Relaxed structures from a DFT study of the Ga vacancy at the threading screw (c-type) dislocation in GaN (P63mc)

They can include metastable forms and reference structures, such as a clean host or a free molecule. Learned potentials proposed many of the starting structures, and made any amorphous part.

The defect in the dipole's cell (Ga335N336, net moment 1 μB), relaxed in r2SCAN:
671
Lattice="17.5781 -19.2567 2.5678 20.6375 19.2567 -2.5087 0 0 10.3674" pbc="T T T"
N 15.374 13.3 -1.385
N 16.965 10.533 -1.336
N 23.312 10.556 -1.303
N 24.884 13.333 -1.29
N 20.136 10.55 -1.241
N 18.529 13.318 -1.18
N 21.707 13.326 -1.155
N 23.269 16.099 -0.985
Ga 13.757 8.692 -0.917
Ga 26.527 8.728 -0.891
N 20.086 16.091 -0.935
Ga 15.345 11.454 -0.798
Ga 15.36 5.943 -0.662
Ga 24.963 5.954 -0.688
Ga 16.949 8.7 -0.684
Ga 23.342 8.716 -0.671
Ga 24.92 11.479 -0.733
Ga 20.145 8.712 -0.6
Ga 18.531 11.462 -0.615
Ga 21.728 11.469 -0.596
Ga 16.917 14.216 -0.561
Ga 18.563 5.956 -0.515
Ga 21.764 5.962 -0.521
Ga 20.11 14.217 -0.452
Ga 23.306 14.226 -0.506
Ga 23.398 3.213 -0.361
Ga 16.981 3.207 -0.334
Ga 20.188 3.212 -0.29
N 4.23 3.234 -0.245
Ga 18.486 16.963 -0.225
Ga 21.677 16.969 -0.217
Ga 12.205 0.461 0.016
Ga 15.409 0.466 -0.014
Ga 18.616 0.466 -0.007
Ga 21.837 0.471 -0.008
N 32.772 3.226 0.027
N 7.486 3.223 0.061
N 9.258 0.386 0.235
Ga 2.609 2.286 0.239
Ga 23.437 -2.264 0.367
Ga 5.814 2.284 0.357
Ga 34.409 2.265 0.411
N 28.329 -3.192 0.497
Ga 13.835 -2.279 0.478
N 9.051 5.941 0.502
N 31.228 5.989 0.479
Ga 26.661 -2.254 0.597
N 29.564 3.275 0.64
Ga 31.207 2.285 0.701
N 10.622 8.693 0.695
N 29.655 8.745 0.734
Ga 25.005 -5.015 0.775
N 8.943 -3.138 0.775
N 10.74 3.207 0.806
N 7.423 -5.917 0.919
Ga 12.245 -5.015 0.906
Ga 10.633 -2.239 0.935
Ga 9.047 2.383 0.871
Ga 7.389 5.026 0.873
Ga 32.858 5.028 0.861
N 28.065 5.987 0.926
N 12.228 5.936 0.97
N 13.799 8.689 1.04
Ga 10.649 -7.761 1.14
Ga 26.575 -7.789 1.079
N 31.382 -3.168 1.143
Ga 8.987 7.771 1.149
N 26.485 8.741 1.064
Ga 28.171 -5.013 1.19
N 15.391 11.438 1.158
N 24.893 11.502 1.223
N 5.798 -3.157 1.317
N 26.543 3.153 1.316
Ga 29.709 5.055 1.324
N 15.385 5.914 1.296
N 24.927 5.945 1.268
N 16.972 8.684 1.271
N 23.323 8.718 1.284
N 18.55 11.468 1.34
Ga 29.744 -7.8 1.449
Ga 9.058 -4.977 1.361
N 13.814 3.132 1.434
Ga 10.586 5.018 1.389
N 18.571 5.927 1.441
N 21.754 5.939 1.435
N 20.147 8.704 1.355
N 21.722 11.482 1.359
N 16.962 14.233 1.395
N 23.294 14.257 1.449
Ga 7.473 -7.764 1.496
N 34.49 -3.161 1.539
Ga 12.168 7.779 1.536
Ga 28.113 7.818 1.543
N 20.123 14.242 1.502
Ga 29.777 -2.218 1.563
N 28.422 0.331 1.616
N 16.995 3.16 1.623
N 23.377 3.168 1.595
Ga 13.759 10.528 1.649
Ga 31.325 -5.031 1.678
N 7.153 -0.365 1.666
N 20.187 3.17 1.667
Ga 26.518 10.574 1.714
N 18.52 17 1.73
N 21.688 17.005 1.739
Ga 5.865 -5.025 1.784
N 4.142 -0.386 1.811
Ga 28.173 2.272 1.807
Ga 26.553 5.04 1.797
Ga 15.355 7.777 1.838
Ga 24.94 7.804 1.84
Ga 15.36 13.252 1.849
Ga 7.384 -2.248 1.889
N 0.988 -0.404 1.863
N 32.826 -0.363 1.9
N 36.017 -0.402 1.938
N 15.433 0.392 1.942
N 18.621 0.414 1.95
N 21.825 0.415 1.949
N 25.053 0.39 1.9
Ga 13.762 5.023 1.864
Ga 16.95 10.525 1.895
Ga 23.331 10.559 1.925
Ga 24.916 13.325 1.937
N 12.259 0.288 1.972
Ga 18.553 7.787 1.994
Ga 21.748 7.799 1.995
Ga 20.137 10.547 1.989
Ga 18.527 13.292 2.05
N 29.637 -0.322 2.111
Ga 12.239 2.218 2.05
Ga 16.966 5.037 2.091
Ga 23.363 5.048 2.069
Ga 21.719 13.306 2.073
Ga 4.228 -2.276 2.191
Ga 32.879 -2.286 2.172
Ga 24.986 2.293 2.248
N 2.6 2.351 2.196
Ga 20.166 5.044 2.152
Ga 23.3 16.063 2.241
N 15.358 -16.036 2.324
N 18.582 -16.029 2.261
N 17.032 -2.336 2.272
N 20.231 -2.328 2.25
N 23.441 -2.331 2.324
Ga 8.8 0.344 2.311
Ga 15.398 2.286 2.31
N 5.793 2.38 2.307
Ga 20.101 16.048 2.293
N 13.845 -2.358 2.43
Ga 18.59 2.296 2.385
Ga 21.787 2.3 2.376
N 34.413 2.342 2.372
N 16.986 -13.293 2.51
N 20.2 -13.29 2.515
N 18.623 -5.07 2.479
N 21.823 -5.066 2.525
N 18.604 -10.551 2.607
N 17.013 -7.81 2.628
N 20.215 -7.808 2.613
N 15.425 -5.075 2.581
N 26.68 -2.366 2.575
Ga 2.574 0.461 2.596
Ga 5.701 0.474 2.587
N 13.778 -13.287 2.661
N 23.418 -13.297 2.693
N 21.812 -10.551 2.684
N 15.399 -10.55 2.686
N 25.021 -5.061 2.73
Ga 13.858 -0.456 2.748
Ga 17.029 -0.452 2.691
Ga 26.616 -0.461 2.707
Ga 20.219 -0.447 2.686
Ga 23.42 -0.441 2.7
Ga 34.437 0.44 2.719
Ga 31.35 0.547 2.744
Ga 37.616 0.452 2.679
N 31.204 2.426 2.679
Ga 16.98 -16.977 2.816
N 13.814 -7.807 2.794
N 23.417 -7.806 2.751
N 8.961 2.271 2.828
N 7.419 5.057 2.828
N 32.838 5.081 2.818
N 25.015 -10.56 2.916
N 12.2 -10.525 2.911
N 12.234 -5.084 2.858
N 10.679 -2.417 2.896
N 26.604 -7.812 3.035
Ga 18.632 -3.199 2.969
Ga 21.823 -3.192 3.001
Ga 4.188 3.209 2.981
Ga 15.4 -14.23 3.135
Ga 18.593 -14.225 3.066
N 10.608 -7.761 3.097
N 28.206 -5.086 3.147
Ga 15.454 -3.205 3.062
Ga 10.718 -0.531 3.104
N 9.032 7.761 3.107
Ga 21.783 -14.225 3.151
Ga 17.01 -11.473 3.24
Ga 20.197 -11.469 3.241
Ga 17.034 -5.958 3.2
Ga 20.217 -5.952 3.176
Ga 25.022 -3.178 3.169
Ga 15.43 -8.716 3.341
Ga 18.614 -8.713 3.255
Ga 21.799 -8.711 3.32
Ga 23.4 -5.948 3.303
N 9.005 -4.984 3.323
Ga 7.371 3.176 3.273
Ga 32.855 3.206 3.257
N 29.635 5.039 3.285
Ga 13.823 -11.466 3.391
Ga 23.382 -11.474 3.402
N 29.788 -7.811 3.406
Ga 13.856 -5.966 3.381
Ga 12.305 -3.233 3.361
N 10.63 4.968 3.351
Ga 24.977 -8.721 3.536
N 7.428 -7.745 3.454
N 29.931 -2.514 3.511
N 12.208 7.748 3.494
N 28.069 7.803 3.5
Ga 12.239 -8.693 3.57
Ga 26.563 -5.967 3.604
N 31.414 -5.095 3.635
N 13.789 10.526 3.605
Ga 10.65 -11.449 3.683
Ga 10.653 -5.923 3.725
N 5.834 -4.974 3.743
Ga 28.2 -3.264 3.712
Ga 8.979 5.919 3.726
Ga 31.289 5.958 3.706
N 26.483 10.571 3.67
N 7.418 -2.168 3.848
N 27.977 2.243 3.767
N 13.805 4.983 3.822
N 26.476 5.033 3.756
N 15.382 7.761 3.794
N 24.902 7.799 3.797
N 15.36 13.306 3.805
Ga 9.061 -8.682 3.9
Ga 28.153 -8.724 3.87
Ga 29.661 3.206 3.884
N 18.558 7.779 3.948
N 21.731 7.793 3.95
Ga 10.575 8.693 3.923
N 16.96 10.538 3.85
N 20.132 10.556 3.944
N 23.308 10.564 3.881
N 24.881 13.336 3.894
Ga 29.752 -5.981 4.038
Ga 9.072 -3.158 3.979
N 12.248 2.178 3.995
Ga 10.569 3.135 3.999
N 16.98 5.01 4.046
N 23.322 5.033 4.025
Ga 29.701 8.73 3.962
N 18.522 13.324 4.006
N 21.702 13.33 4.029
Ga 7.47 -5.921 4.145
N 32.961 -2.253 4.125
N 4.236 -2.23 4.147
Ga 29.708 -0.737 4.134
N 20.155 5.024 4.107
N 24.897 2.27 4.205
Ga 12.16 5.927 4.197
Ga 28.113 5.977 4.152
N 23.265 16.101 4.2
N 15.397 2.247 4.265
N 18.579 2.264 4.341
N 21.75 2.271 4.332
Ga 13.753 8.696 4.267
Ga 26.522 8.734 4.293
N 20.078 16.095 4.251
Ga 31.388 -3.323 4.421
Ga 15.339 11.457 4.391
Ga 5.881 -3.17 4.541
N 5.831 0.533 4.521
Ga 26.524 3.248 4.546
Ga 15.355 5.946 4.521
Ga 24.938 5.982 4.497
Ga 16.945 8.704 4.501
Ga 23.334 8.727 4.513
Ga 24.918 11.482 4.452
N 16.994 -0.488 4.647
N 20.179 -0.483 4.642
N 2.616 0.5 4.55
N 37.632 0.489 4.637
Ga 20.139 8.718 4.585
Ga 18.527 11.467 4.571
Ga 21.723 11.474 4.589
Ga 16.907 14.223 4.625
N 13.786 -0.504 4.705
N 23.332 -0.482 4.656
N 26.388 -0.498 4.665
N 31.259 0.412 4.702
N 34.439 0.473 4.68
Ga 13.754 3.197 4.655
Ga 18.555 5.961 4.669
Ga 21.748 5.974 4.663
Ga 20.104 14.221 4.734
Ga 23.303 14.228 4.679
N 16.98 -16.917 4.773
Ga 34.494 -3.22 4.765
Ga 27.978 0.513 4.818
Ga 16.97 3.21 4.849
Ga 23.349 3.236 4.82
N 18.611 -3.225 4.925
Ga 7.495 -0.4 4.904
N 4.235 3.236 4.939
Ga 20.165 3.221 4.894
N 18.592 -14.177 5.021
N 15.401 -3.227 5.019
N 21.814 -3.225 4.957
Ga 4.235 -0.446 5.044
Ga 18.471 16.966 4.965
Ga 21.671 16.97 4.969
N 15.391 -14.182 5.09
N 21.793 -14.17 5.105
N 20.218 -5.965 5.131
N 25.016 -3.228 5.126
Ga 1.023 -0.458 5.093
N 10.462 -0.402 5.087
N 17.001 -11.443 5.194
N 20.204 -11.441 5.195
N 18.61 -8.704 5.209
N 17.01 -5.964 5.155
Ga 32.835 -0.503 5.154
Ga 36.042 -0.473 5.175
Ga 12.201 0.462 5.201
Ga 15.398 0.467 5.17
Ga 18.588 0.469 5.178
Ga 21.76 0.479 5.18
Ga 24.892 0.51 5.154
N 7.488 3.225 5.245
N 32.791 3.201 5.214
N 13.799 -11.44 5.346
N 15.404 -8.702 5.296
N 21.816 -8.708 5.275
N 13.798 -5.955 5.339
N 23.423 -5.969 5.26
N 12.169 -3.198 5.326
N 23.409 -11.454 5.357
N 9.258 0.387 5.419
Ga 2.615 2.287 5.423
Ga 15.393 -16.061 5.547
Ga 18.581 -16.053 5.488
N 12.198 -8.692 5.527
N 25.017 -8.725 5.493
Ga 17.018 -2.282 5.501
Ga 20.207 -2.279 5.478
Ga 23.391 -2.269 5.547
Ga 5.817 2.285 5.541
N 10.606 -11.451 5.64
N 26.617 -5.968 5.563
Ga 34.441 2.257 5.593
Ga 17.001 -13.304 5.738
Ga 20.185 -13.299 5.743
N 10.588 -5.924 5.685
Ga 18.618 -5.034 5.709
N 28.226 -3.189 5.662
Ga 13.831 -2.279 5.662
N 9.053 5.944 5.686
N 31.236 5.974 5.661
Ga 18.604 -10.546 5.837
N 28.198 -8.735 5.827
Ga 20.206 -7.789 5.843
Ga 15.431 -5.033 5.811
Ga 21.804 -5.032 5.754
Ga 26.551 -2.249 5.78
N 29.615 3.196 5.833
Ga 13.823 -13.298 5.89
Ga 23.372 -13.307 5.919
Ga 15.42 -10.544 5.916
Ga 21.791 -10.547 5.913
N 9.017 -8.688 5.857
Ga 17.02 -7.789 5.859
Ga 31.271 2.175 5.893
N 10.623 8.701 5.879
N 29.657 8.738 5.919
Ga 13.834 -7.784 6.025
Ga 23.392 -7.792 5.98
N 29.782 -5.958 5.995
Ga 24.981 -5.025 5.958
N 8.941 -3.137 5.959
N 10.74 3.209 5.99
Ga 32.864 5.008 6.045
Ga 24.979 -10.56 6.143
Ga 12.237 -10.535 6.139
N 7.421 -5.916 6.103
Ga 12.243 -5.015 6.09
Ga 10.631 -2.239 6.12
Ga 9.049 2.384 6.056
Ga 7.391 5.028 6.058
N 28.077 5.965 6.106
N 12.228 5.94 6.154
N 13.797 8.7 6.223
N 26.49 8.734 6.249
Ga 10.648 -7.76 6.324
Ga 26.567 -7.791 6.264
N 31.353 -3.168 6.349
Ga 8.988 7.774 6.333
N 15.377 11.47 6.345
Ga 28.139 -5.007 6.378
N 24.894 11.501 6.407
Ga 9.056 -4.976 6.545
N 5.797 -3.156 6.501
N 26.539 3.159 6.51
Ga 29.727 5.024 6.485
N 15.384 5.919 6.479
N 24.928 5.946 6.456
N 16.967 8.696 6.456
N 20.145 8.71 6.539
N 23.322 8.719 6.469
N 18.543 11.479 6.525
N 21.719 11.485 6.544
Ga 29.736 -7.793 6.632
N 13.813 3.134 6.617
Ga 10.587 5.02 6.573
N 18.568 5.933 6.625
N 21.752 5.943 6.62
N 16.942 14.259 6.579
N 23.29 14.258 6.634
Ga 7.472 -7.762 6.681
N 34.471 -3.151 6.726
Ga 29.694 -2.253 6.741
Ga 12.168 7.784 6.719
Ga 28.12 7.805 6.724
N 20.113 14.249 6.687
N 28.253 0.355 6.826
N 16.993 3.162 6.808
N 23.371 3.173 6.78
Ga 13.753 10.542 6.833
Ga 31.306 -5.033 6.883
N 7.152 -0.364 6.851
N 20.183 3.174 6.852
Ga 26.519 10.57 6.897
N 18.488 17.008 6.918
N 21.675 17.007 6.924
Ga 5.863 -5.024 6.969
N 4.139 -0.386 6.996
N 29.486 -0.253 7.008
Ga 28.19 2.305 6.992
Ga 13.762 5.025 7.048
Ga 26.557 5.045 6.99
Ga 15.353 7.783 7.022
Ga 24.94 7.805 7.027
Ga 15.328 13.299 7.03
Ga 7.382 -2.247 7.074
N 0.98 -0.402 7.051
N 32.727 -0.352 7.137
N 35.991 -0.4 7.135
N 15.43 0.393 7.127
N 18.615 0.415 7.136
N 21.812 0.419 7.141
N 25.023 0.407 7.119
Ga 16.939 10.541 7.078
Ga 23.329 10.561 7.109
Ga 24.914 13.325 7.121
N 12.258 0.289 7.157
Ga 12.24 2.219 7.235
Ga 18.55 7.793 7.178
Ga 21.746 7.802 7.18
Ga 20.131 10.553 7.173
Ga 18.511 13.307 7.232
Ga 16.965 5.039 7.275
Ga 20.164 5.047 7.338
Ga 23.361 5.051 7.256
Ga 21.712 13.31 7.257
N 18.591 -16.026 7.444
Ga 4.226 -2.275 7.375
N 20.221 -2.326 7.435
Ga 32.849 -2.273 7.371
Ga 24.983 2.308 7.444
N 2.601 2.351 7.38
Ga 23.291 16.065 7.425
N 15.376 -16.033 7.504
N 17.028 -2.335 7.456
N 23.418 -2.325 7.506
Ga 8.799 0.344 7.496
Ga 15.398 2.287 7.495
N 34.423 2.336 7.549
N 5.794 2.38 7.491
Ga 20.079 16.057 7.475
N 13.843 -2.359 7.615
Ga 18.589 2.298 7.571
Ga 21.786 2.304 7.564
N 16.99 -13.292 7.693
N 20.203 -13.288 7.699
N 18.62 -5.07 7.663
N 21.818 -5.064 7.71
N 26.616 -2.332 7.746
N 13.78 -13.293 7.847
N 18.604 -10.55 7.791
N 17.011 -7.811 7.813
N 20.214 -7.808 7.798
N 15.423 -5.076 7.765
Ga 2.568 0.462 7.781
Ga 5.699 0.474 7.772
N 23.42 -13.294 7.877
N 15.399 -10.551 7.87
N 21.813 -10.55 7.868
N 23.416 -7.805 7.936
N 25.011 -5.053 7.915
Ga 13.857 -0.456 7.933
Ga 17.027 -0.451 7.877
Ga 20.215 -0.446 7.875
Ga 23.416 -0.437 7.895
Ga 26.618 -0.44 7.922
Ga 34.366 0.436 7.908
Ga 37.597 0.452 7.867
N 31.227 2.325 7.869
Ga 16.994 -16.976 7.999
N 13.813 -7.809 7.978
N 12.232 -5.085 8.043
N 8.962 2.271 8.013
N 7.42 5.057 8.011
N 32.836 5.057 8
N 25.017 -10.555 8.1
N 12.2 -10.53 8.095
N 10.678 -2.418 8.08
Ga 31.084 0.415 8.088
N 26.605 -7.797 8.22
Ga 15.452 -3.206 8.246
Ga 18.628 -3.199 8.154
Ga 21.815 -3.19 8.185
Ga 4.188 3.209 8.165
Ga 15.406 -14.231 8.32
Ga 18.596 -14.224 8.25
Ga 21.786 -14.223 8.335
N 10.608 -7.763 8.282
N 28.192 -5.032 8.337
Ga 10.717 -0.531 8.288
N 9.034 7.761 8.291
Ga 17.011 -11.473 8.424
Ga 20.198 -11.468 8.425
Ga 18.614 -8.713 8.439
Ga 17.032 -5.959 8.384
Ga 20.215 -5.952 8.36
Ga 25.005 -3.172 8.353
Ga 32.85 3.168 8.425
N 29.656 5.045 8.443
Ga 15.429 -8.718 8.525
Ga 21.799 -8.71 8.504
Ga 23.396 -5.946 8.488
N 9.004 -4.985 8.507
Ga 12.303 -3.234 8.546
Ga 7.372 3.176 8.457
N 10.632 4.968 8.535
Ga 13.823 -11.471 8.575
Ga 23.384 -11.471 8.586
N 29.783 -7.789 8.588
N 7.429 -7.748 8.638
Ga 13.855 -5.967 8.565
N 29.814 -2.255 8.646
Ga 24.979 -8.714 8.72
N 12.211 7.746 8.678
N 28.075 7.794 8.681
Ga 12.239 -8.696 8.753
Ga 26.564 -5.945 8.788
N 31.372 -5.015 8.831
N 13.796 10.52 8.788
Ga 10.653 -11.459 8.866
Ga 10.652 -5.925 8.909
N 5.832 -4.975 8.927
Ga 28.211 -3.173 8.883
N 28.132 2.155 8.946
N 26.517 4.987 8.947
Ga 8.981 5.919 8.909
Ga 31.3 5.961 8.887
N 26.485 10.566 8.853
N 7.415 -2.169 9.033
Ga 29.728 3.228 9.04
N 13.808 4.982 9.006
N 15.386 7.758 8.978
N 24.913 7.779 8.982
Ga 9.061 -8.686 9.084
Ga 28.153 -8.714 9.053
N 18.563 7.774 9.131
N 21.738 7.784 9.134
Ga 10.577 8.691 9.106
Ga 29.704 8.728 9.145
Ga 29.734 -5.952 9.22
Ga 9.07 -3.159 9.163
N 12.252 2.178 9.18
Ga 10.572 3.135 9.183
N 16.986 5.007 9.23
N 23.342 5.015 9.209
Ga 7.469 -5.922 9.329
N 4.23 -2.23 9.332
N 32.9 -2.205 9.32
N 20.166 5.017 9.292
Ga 28.131 5.969 9.338
N 15.405 2.246 9.449
N 24.968 2.253 9.392
Ga 12.163 5.925 9.38
N 18.595 2.262 9.526
N 21.786 2.265 9.518
Ga 31.245 -3.177 9.551
Ga 5.877 -3.169 9.725
N 2.603 0.498 9.735
N 5.826 0.532 9.706
Ga 26.626 3.177 9.726
N 17.012 -0.486 9.833
N 20.228 -0.478 9.831
N 37.595 0.488 9.823
Ga 13.76 3.195 9.839
Ga 34.442 -3.19 9.95
N 13.793 -0.503 9.89
N 23.463 -0.472 9.85
N 26.783 -0.44 9.86
N 34.332 0.486 9.864
N 16.982 -16.918 9.956
Ga 28.578 0.446 10.02
N 30.886 0.496 10.031
N 18.626 -3.22 10.11
N 21.847 -3.214 10.144
Ga 7.492 -0.4 10.088
N 18.593 -14.177 10.205
N 15.408 -3.225 10.203
Ga 4.227 -0.446 10.227
N 15.393 -14.186 10.275
N 21.794 -14.169 10.289
N 17.015 -5.962 10.339
N 20.227 -5.96 10.315
N 25.082 -3.201 10.319
Ga 1.001 -0.456 10.274
Ga 35.977 -0.46 10.344
N 10.464 -0.401 10.271
Ga 32.653 -0.448 10.314
Ga 25.104 0.479 10.305
N 17.002 -11.444 10.378
N 20.206 -11.439 10.379
N 18.613 -8.702 10.393
N 23.44 -5.958 10.445
N 23.41 -11.452 10.541
N 13.799 -11.446 10.53
N 15.406 -8.703 10.48
N 21.821 -8.704 10.459
N 13.801 -5.954 10.522
N 12.172 -3.197 10.51
Ga 15.391 -16.067 10.732
Ga 18.581 -16.054 10.672
N 12.2 -8.691 10.71
N 25.022 -8.722 10.677
N 26.638 -5.963 10.748
Ga 17.028 -2.281 10.684
Ga 20.229 -2.277 10.662
N 10.612 -11.451 10.822
Ga 17 -13.305 10.922
Ga 20.186 -13.298 10.927
N 10.59 -5.925 10.868
Ga 18.624 -5.031 10.892
Ga 21.817 -5.026 10.938
Ga 18.605 -10.545 11.021
N 9.018 -8.69 11.04
N 28.203 -8.736 11.011
Ga 17.022 -7.789 11.042
Ga 20.21 -7.786 11.027
Ga 15.434 -5.032 10.995
Ga 13.82 -13.309 11.07
Ga 23.373 -13.306 11.103
Ga 15.42 -10.547 11.099
Ga 21.793 -10.544 11.096
Ga 13.835 -7.783 11.208
Ga 23.399 -7.786 11.164
N 29.802 -5.971 11.177
Ga 24.981 -10.559 11.327
Ga 12.241 -10.534 11.323
